Relaxed structures: Hf3Si2 on CdSe(0001)

The contact is strained to fit the semiconductor's face, in one or more orientations, and the learned potential PET-MAD chose the terminations. DFT then relaxed each cell, with the semiconductor's middle held.

A periodic cell with two interfaces (Cd20Hf23Se25Si13), relaxed in r2SCAN:
81
Lattice="0 7.5277 0 -6.5192 -3.7639 0 0.6981 0.0954 38.94" pbc="T T T"
Se -2.173 -1.255 1.332
Se -4.346 2.509 1.332
Se 0 2.509 1.332
Cd -4.346 0 2.212
Cd 0 0 2.212
Cd -2.173 3.764 2.212
Se -4.346 0 4.877
Se 0 0 4.877
Se -2.173 3.764 4.877
Cd -2.173 -1.255 5.757
Cd -4.346 2.509 5.757
Cd 0 2.509 5.757
Se -2.137 6.194 8.333
Se -4.484 2.534 8.477
Se 0.109 2.474 8.5
Cd -2.162 3.653 9.085
Cd -4.198 0.027 9.259
Cd -0.171 0.014 9.539
Se -2.316 0.467 11.422
Se -2.591 4.232 11.652
Se -6.165 -1.56 12.714
Se -6.153 2.447 12.678
Hf -3.406 -1.296 13.125
Hf -3.4 2.239 13.144
Si -5.171 0.463 13.692
Hf -1.198 4.22 14.125
Hf -1.084 0.462 14.196
Si -3.672 4.219 15.125
Si -3.523 0.466 15.281
Hf -5.525 -1.39 15.559
Hf -5.527 2.327 15.56
Hf -2.252 2.381 16.578
Hf -2.26 6.07 16.562
Si -0.321 0.452 16.868
Si -0.32 4.223 16.92
Hf -4.375 0.462 17.835
Hf -4.378 4.214 17.834
Si -1.909 0.454 18.665
Si -1.9 4.227 18.683
Hf 0.046 2.333 18.993
Hf 0.045 6.107 18.997
Hf -3.213 -1.431 20.148
Hf -3.207 2.336 20.136
Si -5.166 4.218 20.445
Si -5.164 0.466 20.452
Hf -1.141 0.445 21.277
Hf -1.131 4.214 21.304
Si -3.6 0.458 22.305
Si -3.583 4.214 22.282
Hf -5.527 -1.425 22.47
Hf -5.554 2.341 22.521
Hf -2.223 -1.423 23.562
Hf -2.289 2.345 23.616
Si -0.325 0.565 23.845
Si -0.378 4.129 23.915
Hf -4.361 4.4 24.994
Hf -4.544 0.248 25.12
Cd 0.072 6.33 25.669
Se -3.054 2.199 26.2
Se -2.587 -1.425 26.268
Hf -1.141 3.822 26.476
Se -5.69 -1.59 26.79
Cd -5.363 1.561 28.035
Se -1.402 3.883 29.377
Se -3.647 0.172 29.675
Se -5.75 3.773 29.689
Cd -5.786 -1.17 30.481
Cd -1.44 6.36 30.501
Cd -3.494 2.67 30.574
Se -5.821 -1.159 33.183
Se -3.648 2.605 33.183
Se -1.475 6.369 33.183
Cd -3.648 0.095 34.063
Cd -5.821 3.859 34.063
Cd -1.475 3.859 34.063
Se -3.648 0.095 36.728
Se -5.821 3.859 36.728
Se -1.475 3.859 36.728
Cd -5.821 -1.159 37.608
Cd -3.648 2.605 37.608
Cd -1.475 6.369 37.608
